Relaxed structures from a DFT study of the etch step (*N)2(*NH)SiCl + HCl(g) → (*N)2SiCl2···*NH2 (HCl adding across the Si-N back bond (to *NH)) on β-Si3N4(0001) with 6.0 Cl and 6.0 NH per nm²

They can include metastable forms, forms that only their symmetry keeps from distorting, and reference structures, such as a clean host or a free molecule. Many lattices were held, and may come from another functional. Learned potentials proposed many of the starting structures, and made any amorphous part.

A slab (10 Cl, 28 H, 60 N and 45 Si atoms), relaxed in r2SCAN+rVV10 with the first 60 atoms held:
143
Lattice="13.1581 0 0 -6.5791 11.3953 0 0 0 25" pbc="T T F"
H 10.907 0.976 6
H 6.859 1.361 6
H 1.971 1.461 6
H 4.328 4.775 6
H 0.28 5.159 6
H 8.55 5.26 6
H -2.251 8.573 6
H 6.859 8.958 6
H 1.971 9.058 6
H 4.546 1.866 6.36
H -0.657 2.727 6.36
H 9.269 3.005 6.359
H -2.033 5.664 6.36
H 5.922 6.525 6.36
H 2.689 6.803 6.359
H 4.546 9.463 6.36
H -0.657 10.323 6.36
H -3.89 10.602 6.359
N 8.772 0 7.197
Si 10.487 0.212 7.197
Si 7.731 1.379 7.197
Si 1.52 2.207 7.197
N -0.203 2.392 7.197
N 4.609 2.426 7.197
N 8.752 2.779 7.197
N 2.193 3.798 7.197
Si 3.908 4.011 7.197
Si 1.152 5.177 7.197
Si 8.099 6.006 7.197
N -1.97 6.225 7.197
N 6.376 6.191 7.197
N 2.173 6.577 7.197
N -4.386 7.597 7.197
Si -2.672 7.809 7.197
Si 7.731 8.975 7.197
Si 1.52 9.804 7.197
N -0.203 9.989 7.197
N 4.609 10.023 7.197
N -4.406 10.375 7.197
N 4.386 0 8.649
N 10.985 1.02 8.649
N 1.97 1.372 8.649
N 6.783 1.406 8.649
Si 5.059 1.591 8.649
Si -1.152 2.42 8.649
Si 9.251 3.586 8.649
N -2.193 3.799 8.649
N 4.406 4.818 8.649
N 0.203 5.205 8.649
N 8.549 5.171 8.649
Si -1.52 5.389 8.649
Si 5.427 6.218 8.649
Si 2.672 7.384 8.649
N 4.386 7.597 8.649
N -2.173 8.617 8.649
N 1.97 8.969 8.649
N 6.782 9.003 8.649
Si 5.059 9.188 8.649
Si -1.152 10.017 8.649
Si -3.908 11.183 8.649
N 8.772 0 10.104
Si 10.488 0.205 10.097
Si 7.736 1.383 10.098
Si 1.513 2.21 10.097
N -0.214 2.388 10.097
N 4.618 2.419 10.097
N 8.753 2.79 10.097
N 2.193 3.799 10.105
Si 3.91 4.004 10.098
Si 1.157 5.183 10.097
Si 8.092 6.008 10.098
N -1.961 6.217 10.097
N 6.365 6.186 10.097
N 2.176 6.588 10.097
N -4.386 7.597 10.104
Si -2.669 7.802 10.098
Si 7.736 8.98 10.097
Si 1.512 9.806 10.097
N -0.215 9.986 10.097
N 4.619 10.016 10.096
N -4.405 10.387 10.097
N 10.967 1.027 11.548
N 1.985 1.385 11.549
N 6.786 1.388 11.55
N 4.389 4.824 11.55
N 0.206 5.188 11.549
N 8.562 5.183 11.55
N -2.189 8.621 11.55
N 1.983 8.98 11.548
N 6.786 8.986 11.549
N 4.386 -0.001 11.645
Si 5.07 1.586 11.556
Si -1.162 2.413 11.555
Si 9.247 3.597 11.557
N 10.964 3.798 11.643
Si -1.511 5.385 11.557
Si 5.419 6.211 11.556
Si 2.672 7.396 11.554
N 4.387 7.597 11.643
Si 5.07 9.184 11.555
Si -1.16 10.009 11.556
Si -3.91 11.194 11.556
N -0.144 2.392 12.919
N 4.578 2.478 12.921
N 8.721 2.727 12.922
N 6.436 6.189 12.921
N -2.001 6.276 12.923
N 2.147 6.523 12.918
N -0.142 9.988 12.921
N 4.579 10.076 12.919
N -4.439 10.325 12.921
Si 10.464 0.218 12.989
Si 7.737 1.357 12.991
Si 1.534 2.223 12.989
Si 3.887 4.016 12.991
Si 1.161 5.155 12.986
Si 8.115 6.021 12.993
Si -2.693 7.814 12.991
Si 7.736 8.953 12.99
Si 1.536 9.82 12.99
N 8.772 -0.001 13.058
N 2.193 3.797 13.061
N -4.386 7.597 13.058
H 4.59 1.953 13.788
H -0.615 2.609 13.789
H 9.17 2.999 13.789
H -2.017 5.742 13.785
H 5.978 6.453 13.786
H 2.602 6.788 13.784
H 4.58 9.548 13.784
H -0.6 10.25 13.786
H -3.974 10.582 13.784
Cl 10.961 1.099 14.79
Cl 2.033 1.35 14.796
Cl 6.725 1.352 14.793
Cl 4.388 4.892 14.794
Cl 0.151 5.174 14.793
Cl 8.63 5.15 14.791
Cl -2.192 8.696 14.79
Cl 2.049 8.944 14.789
Cl 6.723 8.948 14.792
H -0.842 3.588 16.842
Cl -2.006 3.703 17.364

A slab (10 Cl, 28 H, 60 N and 45 Si atoms), relaxed in r2SCAN+rVV10 with the first 60 atoms held:
143
Lattice="13.1581 0 0 -6.5791 11.3953 0 0 0 25" pbc="T T F"
H 10.907 0.976 6
H 6.859 1.361 6
H 1.971 1.461 6
H 4.328 4.775 6
H 0.28 5.159 6
H 8.55 5.26 6
H -2.251 8.573 6
H 6.859 8.958 6
H 1.971 9.058 6
H 4.546 1.866 6.36
H -0.657 2.727 6.36
H 9.269 3.005 6.359
H -2.033 5.664 6.36
H 5.922 6.525 6.36
H 2.689 6.803 6.359
H 4.546 9.463 6.36
H -0.657 10.323 6.36
H -3.89 10.602 6.359
N 8.772 0 7.197
Si 10.487 0.212 7.197
Si 7.731 1.379 7.197
Si 1.52 2.207 7.197
N -0.203 2.392 7.197
N 4.609 2.426 7.197
N 8.752 2.779 7.197
N 2.193 3.798 7.197
Si 3.908 4.011 7.197
Si 1.152 5.177 7.197
Si 8.099 6.006 7.197
N -1.97 6.225 7.197
N 6.376 6.191 7.197
N 2.173 6.577 7.197
N -4.386 7.597 7.197
Si -2.672 7.809 7.197
Si 7.731 8.975 7.197
Si 1.52 9.804 7.197
N -0.203 9.989 7.197
N 4.609 10.023 7.197
N -4.406 10.375 7.197
N 4.386 0 8.649
N 10.985 1.02 8.649
N 1.97 1.372 8.649
N 6.783 1.406 8.649
Si 5.059 1.591 8.649
Si -1.152 2.42 8.649
Si 9.251 3.586 8.649
N -2.193 3.799 8.649
N 4.406 4.818 8.649
N 0.203 5.205 8.649
N 8.549 5.171 8.649
Si -1.52 5.389 8.649
Si 5.427 6.218 8.649
Si 2.672 7.384 8.649
N 4.386 7.597 8.649
N -2.173 8.617 8.649
N 1.97 8.969 8.649
N 6.782 9.003 8.649
Si 5.059 9.188 8.649
Si -1.152 10.017 8.649
Si -3.908 11.183 8.649
Si 10.485 0.195 10.085
Si 7.741 1.37 10.089
N -0.209 2.38 10.093
N 4.617 2.433 10.084
N 8.765 2.778 10.093
N 2.19 3.782 10.12
Si 3.9 4.013 10.092
Si 1.158 5.164 10.1
Si 8.092 6.011 10.095
N -1.949 6.22 10.1
N 6.367 6.188 10.091
N 2.16 6.583 10.091
N -4.384 7.598 10.101
Si -2.669 7.807 10.099
Si 7.739 8.989 10.097
Si 1.503 9.798 10.098
N -0.22 9.986 10.098
N 4.619 10.017 10.092
N -4.414 10.405 10.108
N 2.198 11.384 10.095
Si 1.529 2.183 10.165
N 10.967 1.014 11.548
N 6.793 1.351 11.526
Si 5.086 1.619 11.539
Si -1.198 2.411 11.488
N 4.327 4.892 11.515
N 8.562 5.171 11.54
Si 5.411 6.227 11.539
Si 2.67 7.387 11.544
N -2.206 8.637 11.545
N 1.964 8.964 11.548
N 6.773 8.961 11.535
Si 5.067 9.186 11.548
N 4.379 0.032 11.632
Si 9.24 3.589 11.552
N 0.214 5.126 11.569
Si -1.501 5.391 11.558
N 4.38 7.611 11.634
Si -1.181 10.033 11.553
Si -3.923 11.207 11.59
N 1.952 1.388 11.674
N -2.19 3.798 11.651
N 4.807 2.66 12.849
N 8.724 2.701 12.906
N 6.429 6.177 12.902
N -2.013 6.283 12.905
N 2.166 6.508 12.907
N -0.176 9.978 12.926
N 4.588 10.087 12.912
N -4.471 10.276 12.912
Si 10.409 0.196 12.975
Si 7.722 1.341 12.975
N -0.184 2.298 12.954
Si 3.905 4.072 12.974
Si 1.187 5.143 13.007
Si 8.106 6 12.985
Si -2.709 7.822 12.984
Si 7.712 8.912 12.98
Si 1.497 9.793 12.986
N 2.156 11.365 13.023
N 2.212 3.769 13.133
N 8.761 7.571 13.052
Si 1.69 2.143 13.337
H -0.475 1.427 13.414
H 4.92 2.182 13.735
H -0.52 2.97 13.656
H 9.135 2.994 13.784
H -1.989 5.774 13.78
H 5.966 6.409 13.774
H 2.608 6.792 13.774
H 4.593 9.558 13.777
H -0.635 10.252 13.787
H -4.02 10.532 13.784
Cl 3.201 1.034 14.483
Cl 10.874 1.068 14.781
Cl 6.763 1.333 14.801
Cl 4.38 4.965 14.782
Cl 8.609 5.118 14.782
Cl 0.119 5.263 14.756
Cl -2.214 8.677 14.791
Cl 2.03 8.933 14.783
Cl 6.692 8.9 14.778
Cl 0.789 2.157 15.428

A slab (10 Cl, 28 H, 60 N and 45 Si atoms), relaxed in r2SCAN+rVV10 with the first 60 atoms held:
143
Lattice="13.1581 0 0 -6.5791 11.3953 0 0 0 25" pbc="T T F"
H 10.907 0.976 6
H 6.859 1.361 6
H 1.971 1.461 6
H 4.328 4.775 6
H 0.28 5.159 6
H 8.55 5.26 6
H -2.251 8.573 6
H 6.859 8.958 6
H 1.971 9.058 6
H 4.546 1.866 6.36
H -0.657 2.727 6.36
H 9.269 3.005 6.359
H -2.033 5.664 6.36
H 5.922 6.525 6.36
H 2.689 6.803 6.359
H 4.546 9.463 6.36
H -0.657 10.323 6.36
H -3.89 10.602 6.359
N 8.772 0 7.197
Si 10.487 0.212 7.197
Si 7.731 1.379 7.197
Si 1.52 2.207 7.197
N -0.203 2.392 7.197
N 4.609 2.426 7.197
N 8.752 2.779 7.197
N 2.193 3.798 7.197
Si 3.908 4.011 7.197
Si 1.152 5.177 7.197
Si 8.099 6.006 7.197
N -1.97 6.225 7.197
N 6.376 6.191 7.197
N 2.173 6.577 7.197
N -4.386 7.597 7.197
Si -2.672 7.809 7.197
Si 7.731 8.975 7.197
Si 1.52 9.804 7.197
N -0.203 9.989 7.197
N 4.609 10.023 7.197
N -4.406 10.375 7.197
N 4.386 0 8.649
N 10.985 1.02 8.649
N 1.97 1.372 8.649
N 6.783 1.406 8.649
Si 5.059 1.591 8.649
Si -1.152 2.42 8.649
Si 9.251 3.586 8.649
N -2.193 3.799 8.649
N 4.406 4.818 8.649
N 0.203 5.205 8.649
N 8.549 5.171 8.649
Si -1.52 5.389 8.649
Si 5.427 6.218 8.649
Si 2.672 7.384 8.649
N 4.386 7.597 8.649
N -2.173 8.617 8.649
N 1.97 8.969 8.649
N 6.782 9.003 8.649
Si 5.059 9.188 8.649
Si -1.152 10.017 8.649
Si -3.908 11.183 8.649
N 8.772 0 10.103
Si 10.488 0.205 10.097
Si 7.736 1.383 10.098
Si 1.512 2.21 10.096
N -0.214 2.388 10.097
N 4.617 2.419 10.097
N 8.754 2.79 10.097
N 2.193 3.799 10.105
Si 3.909 4.005 10.098
Si 1.157 5.183 10.098
Si 8.093 6.008 10.098
N -1.962 6.216 10.097
N 6.365 6.187 10.097
N 2.177 6.587 10.097
N -4.386 7.597 10.104
Si -2.669 7.802 10.098
Si 7.736 8.98 10.097
Si 1.513 9.806 10.098
N -0.214 9.987 10.097
N 4.618 10.016 10.097
N -4.404 10.387 10.097
N 10.968 1.026 11.548
N 1.983 1.383 11.548
N 6.785 1.388 11.549
N 4.388 4.825 11.549
N 0.207 5.188 11.549
N 8.563 5.183 11.55
N -2.189 8.623 11.549
N 1.983 8.98 11.548
N 6.786 8.988 11.549
N 4.386 0 11.645
Si 5.07 1.587 11.556
Si -1.162 2.412 11.555
Si 9.248 3.597 11.557
N -2.193 3.798 11.645
Si -1.51 5.385 11.557
Si 5.42 6.212 11.556
Si 2.672 7.396 11.555
N 4.388 7.597 11.643
Si 5.07 9.185 11.556
Si -1.16 10.01 11.556
Si -3.909 11.193 11.556
N -0.144 2.39 12.921
N 4.578 2.48 12.921
N 8.72 2.726 12.921
N 6.437 6.19 12.921
N -2 6.277 12.922
N 2.146 6.524 12.92
N -0.141 9.989 12.92
N 4.58 10.077 12.92
N -4.438 10.325 12.922
Si 10.466 0.22 12.992
Si 7.737 1.355 12.99
Si 1.534 2.229 12.981
Si 3.887 4.019 12.991
Si 1.157 5.158 12.991
Si 8.116 6.021 12.992
Si -2.693 7.815 12.99
Si 7.735 8.954 12.991
Si 1.537 9.819 12.99
N 8.773 -0.001 13.057
N 2.193 3.799 13.06
N -4.386 7.598 13.059
H 4.616 1.964 13.792
H -0.602 2.67 13.781
H 9.174 2.994 13.787
H -1.996 5.75 13.787
H 5.979 6.453 13.786
H 2.597 6.794 13.786
H 4.589 9.552 13.787
H -0.599 10.246 13.786
H -3.953 10.563 13.779
Cl 10.968 1.098 14.789
Cl 2.046 1.347 14.795
Cl 6.726 1.349 14.793
Cl 4.388 4.894 14.793
Cl 0.146 5.145 14.788
Cl 8.626 5.148 14.792
Cl -2.193 8.7 14.789
Cl 2.047 8.945 14.789
Cl 6.725 8.951 14.793
H 0.522 2.269 16.561
Cl -0.285 2.64 17.49

A slab (10 Cl, 28 H, 60 N and 45 Si atoms), relaxed in r2SCAN+rVV10 with the first 60 atoms held:
143
Lattice="13.1581 0 0 -6.5791 11.3953 0 0 0 25" pbc="T T F"
H 10.907 0.976 6
H 6.859 1.361 6
H 1.971 1.461 6
H 4.328 4.775 6
H 0.28 5.159 6
H 8.55 5.26 6
H -2.251 8.573 6
H 6.859 8.958 6
H 1.971 9.058 6
H 4.546 1.866 6.36
H -0.657 2.727 6.36
H 9.269 3.005 6.359
H -2.033 5.664 6.36
H 5.922 6.525 6.36
H 2.689 6.803 6.359
H 4.546 9.463 6.36
H -0.657 10.323 6.36
H -3.89 10.602 6.359
N 8.772 0 7.197
Si 10.487 0.212 7.197
Si 7.731 1.379 7.197
Si 1.52 2.207 7.197
N -0.203 2.392 7.197
N 4.609 2.426 7.197
N 8.752 2.779 7.197
N 2.193 3.798 7.197
Si 3.908 4.011 7.197
Si 1.152 5.177 7.197
Si 8.099 6.006 7.197
N -1.97 6.225 7.197
N 6.376 6.191 7.197
N 2.173 6.577 7.197
N -4.386 7.597 7.197
Si -2.672 7.809 7.197
Si 7.731 8.975 7.197
Si 1.52 9.804 7.197
N -0.203 9.989 7.197
N 4.609 10.023 7.197
N -4.406 10.375 7.197
N 4.386 0 8.649
N 10.985 1.02 8.649
N 1.97 1.372 8.649
N 6.783 1.406 8.649
Si 5.059 1.591 8.649
Si -1.152 2.42 8.649
Si 9.251 3.586 8.649
N -2.193 3.799 8.649
N 4.406 4.818 8.649
N 0.203 5.205 8.649
N 8.549 5.171 8.649
Si -1.52 5.389 8.649
Si 5.427 6.218 8.649
Si 2.672 7.384 8.649
N 4.386 7.597 8.649
N -2.173 8.617 8.649
N 1.97 8.969 8.649
N 6.782 9.003 8.649
Si 5.059 9.188 8.649
Si -1.152 10.017 8.649
Si -3.908 11.183 8.649
N 8.772 0 10.103
Si 10.488 0.205 10.097
Si 7.736 1.384 10.098
Si 1.512 2.21 10.096
N -0.214 2.387 10.097
N 4.617 2.419 10.097
N 8.754 2.791 10.097
N 2.193 3.799 10.105
Si 3.909 4.004 10.098
Si 1.157 5.183 10.098
Si 8.092 6.008 10.098
N -1.961 6.217 10.097
N 6.365 6.186 10.097
N 2.176 6.588 10.097
N -4.386 7.597 10.104
Si -2.669 7.802 10.098
Si 7.736 8.98 10.098
Si 1.512 9.806 10.098
N -0.214 9.985 10.097
N 4.619 10.016 10.096
N -4.405 10.388 10.097
N 10.968 1.025 11.549
N 1.984 1.383 11.548
N 6.786 1.389 11.55
N 4.388 4.825 11.549
N 0.207 5.188 11.549
N -2.189 8.622 11.549
N 1.983 8.98 11.549
N 6.786 8.988 11.55
N 4.386 0 11.645
Si 5.07 1.587 11.556
Si -1.162 2.412 11.556
Si 9.248 3.597 11.557
N -2.193 3.798 11.645
N 8.563 5.183 11.55
Si -1.51 5.385 11.557
Si 5.419 6.212 11.556
Si 2.671 7.396 11.555
N 4.387 7.597 11.643
Si 5.07 9.185 11.556
Si -1.159 10.009 11.556
Si -3.908 11.193 11.555
N -0.143 2.39 12.921
N 4.577 2.479 12.92
N 8.721 2.726 12.922
N 6.436 6.191 12.921
N -2.001 6.277 12.921
N 2.146 6.524 12.92
N -0.141 9.989 12.92
N 4.579 10.076 12.92
N -4.436 10.325 12.921
Si 10.466 0.22 12.992
Si 7.737 1.356 12.991
Si 1.535 2.229 12.981
Si 3.887 4.019 12.991
Si 1.157 5.159 12.991
Si 8.115 6.021 12.993
Si -2.693 7.815 12.99
Si 7.735 8.954 12.991
Si 1.538 9.82 12.99
N 8.773 0 13.058
N 2.193 3.8 13.06
N -4.386 7.598 13.06
H 4.611 1.962 13.791
H -0.601 2.67 13.781
H 9.181 2.988 13.786
H -2.006 5.747 13.785
H 5.978 6.453 13.786
H 2.597 6.794 13.786
H 4.583 9.55 13.786
H -0.599 10.25 13.786
H -3.949 10.56 13.778
Cl 10.97 1.098 14.789
Cl 2.05 1.345 14.793
Cl 6.724 1.35 14.792
Cl 4.389 4.892 14.794
Cl 0.146 5.147 14.789
Cl 8.625 5.147 14.792
Cl -2.191 8.699 14.789
Cl 2.047 8.945 14.79
Cl 6.726 8.956 14.794
H 0.519 2.174 16.596
Cl -0.285 2.527 17.532

A slab (10 Cl, 28 H, 60 N and 45 Si atoms), relaxed in r2SCAN+rVV10 with the first 60 atoms held:
143
Lattice="13.1581 0 0 -6.5791 11.3953 0 0 0 25" pbc="T T F"
H 10.907 0.976 6
H 6.859 1.361 6
H 1.971 1.461 6
H 4.328 4.775 6
H 0.28 5.159 6
H 8.55 5.26 6
H -2.251 8.573 6
H 6.859 8.958 6
H 1.971 9.058 6
H 4.546 1.866 6.36
H -0.657 2.727 6.36
H 9.269 3.005 6.359
H -2.033 5.664 6.36
H 5.922 6.525 6.36
H 2.689 6.803 6.359
H 4.546 9.463 6.36
H -0.657 10.323 6.36
H -3.89 10.602 6.359
N 8.772 0 7.197
Si 10.487 0.212 7.197
Si 7.731 1.379 7.197
Si 1.52 2.207 7.197
N -0.203 2.392 7.197
N 4.609 2.426 7.197
N 8.752 2.779 7.197
N 2.193 3.798 7.197
Si 3.908 4.011 7.197
Si 1.152 5.177 7.197
Si 8.099 6.006 7.197
N -1.97 6.225 7.197
N 6.376 6.191 7.197
N 2.173 6.577 7.197
N -4.386 7.597 7.197
Si -2.672 7.809 7.197
Si 7.731 8.975 7.197
Si 1.52 9.804 7.197
N -0.203 9.989 7.197
N 4.609 10.023 7.197
N -4.406 10.375 7.197
N 4.386 0 8.649
N 10.985 1.02 8.649
N 1.97 1.372 8.649
N 6.783 1.406 8.649
Si 5.059 1.591 8.649
Si -1.152 2.42 8.649
Si 9.251 3.586 8.649
N -2.193 3.799 8.649
N 4.406 4.818 8.649
N 0.203 5.205 8.649
N 8.549 5.171 8.649
Si -1.52 5.389 8.649
Si 5.427 6.218 8.649
Si 2.672 7.384 8.649
N 4.386 7.597 8.649
N -2.173 8.617 8.649
N 1.97 8.969 8.649
N 6.782 9.003 8.649
Si 5.059 9.188 8.649
Si -1.152 10.017 8.649
Si -3.908 11.183 8.649
N 8.772 0 10.103
Si 10.488 0.205 10.097
Si 7.736 1.384 10.098
Si 1.513 2.21 10.097
N -0.214 2.389 10.097
N 4.618 2.419 10.097
N 8.754 2.79 10.097
N 2.193 3.799 10.105
Si 3.909 4.004 10.098
Si 1.157 5.183 10.097
Si 8.092 6.007 10.098
N -1.962 6.216 10.097
N 6.365 6.186 10.097
N 2.177 6.588 10.097
N -4.385 7.597 10.104
Si -2.669 7.802 10.098
Si 7.736 8.98 10.097
Si 1.512 9.806 10.097
N -0.215 9.987 10.097
N 4.617 10.016 10.097
N -4.404 10.387 10.097
N 10.967 1.026 11.548
N 1.984 1.384 11.549
N 6.786 1.388 11.55
N 4.388 4.824 11.55
N 0.207 5.189 11.549
N 8.561 5.182 11.55
N -2.189 8.621 11.55
N 1.983 8.98 11.548
N 6.786 8.985 11.549
N 4.386 0 11.645
Si 5.07 1.587 11.556
Si -1.162 2.413 11.555
Si 9.247 3.597 11.557
N -2.194 3.798 11.644
Si -1.511 5.385 11.557
Si 5.419 6.211 11.556
Si 2.672 7.396 11.555
N 4.387 7.597 11.643
Si 5.07 9.184 11.555
Si -1.16 10.01 11.557
Si -3.91 11.194 11.556
N -0.144 2.393 12.92
N 4.579 2.479 12.921
N 8.721 2.726 12.922
N 6.435 6.19 12.921
N -2.001 6.276 12.923
N 2.147 6.524 12.919
N -0.142 9.989 12.92
N 4.581 10.076 12.919
N -4.439 10.324 12.921
Si 10.466 0.219 12.99
Si 7.737 1.356 12.991
Si 1.535 2.223 12.989
Si 3.887 4.017 12.991
Si 1.161 5.156 12.986
Si 8.114 6.021 12.993
Si -2.694 7.815 12.991
Si 7.736 8.953 12.99
Si 1.537 9.82 12.99
N 8.773 -0.001 13.058
N 2.193 3.798 13.061
N -4.387 7.597 13.058
H 4.595 1.955 13.788
H -0.607 2.647 13.784
H 9.174 2.995 13.788
H -2.018 5.743 13.785
H 5.977 6.453 13.785
H 2.603 6.79 13.784
H 4.593 9.552 13.787
H -0.6 10.246 13.786
H -3.976 10.584 13.785
Cl 10.963 1.097 14.79
Cl 2.039 1.351 14.794
Cl 6.726 1.351 14.793
Cl 4.389 4.892 14.794
Cl 8.628 5.148 14.791
Cl 0.146 5.165 14.79
Cl -2.193 8.697 14.791
Cl 2.047 8.944 14.789
Cl 6.724 8.948 14.792
H -0.836 3.589 17.069
Cl -2.068 3.721 17.391

A slab (10 Cl, 28 H, 60 N and 45 Si atoms), relaxed in r2SCAN+rVV10 with the first 60 atoms held:
143
Lattice="13.1581 0 0 -6.5791 11.3953 0 0 0 25" pbc="T T F"
H 10.907 0.976 6
H 6.859 1.361 6
H 1.971 1.461 6
H 4.328 4.775 6
H 0.28 5.159 6
H 8.55 5.26 6
H -2.251 8.573 6
H 6.859 8.958 6
H 1.971 9.058 6
H 4.546 1.866 6.36
H -0.657 2.727 6.36
H 9.269 3.005 6.359
H -2.033 5.664 6.36
H 5.922 6.525 6.36
H 2.689 6.803 6.359
H 4.546 9.463 6.36
H -0.657 10.323 6.36
H -3.89 10.602 6.359
N 8.772 0 7.197
Si 10.487 0.212 7.197
Si 7.731 1.379 7.197
Si 1.52 2.207 7.197
N -0.203 2.392 7.197
N 4.609 2.426 7.197
N 8.752 2.779 7.197
N 2.193 3.798 7.197
Si 3.908 4.011 7.197
Si 1.152 5.177 7.197
Si 8.099 6.006 7.197
N -1.97 6.225 7.197
N 6.376 6.191 7.197
N 2.173 6.577 7.197
N -4.386 7.597 7.197
Si -2.672 7.809 7.197
Si 7.731 8.975 7.197
Si 1.52 9.804 7.197
N -0.203 9.989 7.197
N 4.609 10.023 7.197
N -4.406 10.375 7.197
N 4.386 0 8.649
N 10.985 1.02 8.649
N 1.97 1.372 8.649
N 6.783 1.406 8.649
Si 5.059 1.591 8.649
Si -1.152 2.42 8.649
Si 9.251 3.586 8.649
N -2.193 3.799 8.649
N 4.406 4.818 8.649
N 0.203 5.205 8.649
N 8.549 5.171 8.649
Si -1.52 5.389 8.649
Si 5.427 6.218 8.649
Si 2.672 7.384 8.649
N 4.386 7.597 8.649
N -2.173 8.617 8.649
N 1.97 8.969 8.649
N 6.782 9.003 8.649
Si 5.059 9.188 8.649
Si -1.152 10.017 8.649
Si -3.908 11.183 8.649
Si 10.486 0.195 10.086
Si 7.742 1.369 10.088
N -0.209 2.381 10.093
N 4.617 2.432 10.085
N 8.764 2.778 10.093
N 2.19 3.782 10.12
Si 3.9 4.013 10.092
Si 1.158 5.163 10.1
Si 8.091 6.011 10.095
N -1.947 6.222 10.1
N 6.367 6.188 10.091
N 2.159 6.583 10.091
N -4.384 7.598 10.101
Si -2.669 7.808 10.099
Si 7.739 8.988 10.097
Si 1.504 9.798 10.098
N -0.22 9.985 10.098
N 4.621 10.017 10.093
N -4.414 10.405 10.108
N 2.199 11.383 10.093
Si 1.527 2.183 10.165
N 10.971 1.014 11.549
N 6.794 1.348 11.526
Si 5.088 1.618 11.54
Si -1.198 2.414 11.488
N 4.326 4.891 11.515
N 8.561 5.172 11.541
Si 5.411 6.227 11.54
Si 2.67 7.387 11.544
N -2.206 8.638 11.546
N 1.964 8.964 11.548
N 6.773 8.961 11.535
Si 5.068 9.185 11.548
N 4.379 0.032 11.631
Si 9.238 3.59 11.551
N -2.192 3.801 11.647
N 0.214 5.126 11.57
Si -1.501 5.393 11.558
N 4.38 7.611 11.634
Si -1.181 10.033 11.553
Si -3.923 11.206 11.591
N 1.948 1.386 11.675
N 4.814 2.662 12.849
N 8.724 2.701 12.905
N 6.428 6.176 12.903
N -2.011 6.284 12.906
N 2.166 6.507 12.908
N -0.176 9.979 12.926
N 4.588 10.085 12.913
N -4.471 10.276 12.913
Si 10.411 0.194 12.974
Si 7.724 1.34 12.974
N -0.188 2.325 12.954
Si 3.907 4.07 12.974
Si 1.19 5.14 13.005
Si 8.105 6 12.986
Si -2.709 7.823 12.985
Si 7.712 8.912 12.981
Si 1.497 9.792 12.986
N 2.158 11.364 13.022
N 2.214 3.765 13.134
N 8.761 7.57 13.053
Si 1.688 2.137 13.336
H -0.51 1.489 13.46
H -0.5 3.039 13.625
H 4.925 2.183 13.734
H 9.131 2.998 13.784
H -1.987 5.775 13.781
H 5.965 6.407 13.775
H 2.611 6.788 13.774
H 4.591 9.555 13.777
H -0.634 10.251 13.788
H -4.022 10.536 13.787
Cl 3.214 1.032 14.479
Cl 10.875 1.065 14.781
Cl 6.767 1.331 14.801
Cl 4.382 4.963 14.783
Cl 8.608 5.117 14.783
Cl 0.121 5.251 14.756
Cl -2.217 8.679 14.793
Cl 2.029 8.933 14.784
Cl 6.691 8.898 14.778
Cl 0.789 2.127 15.42
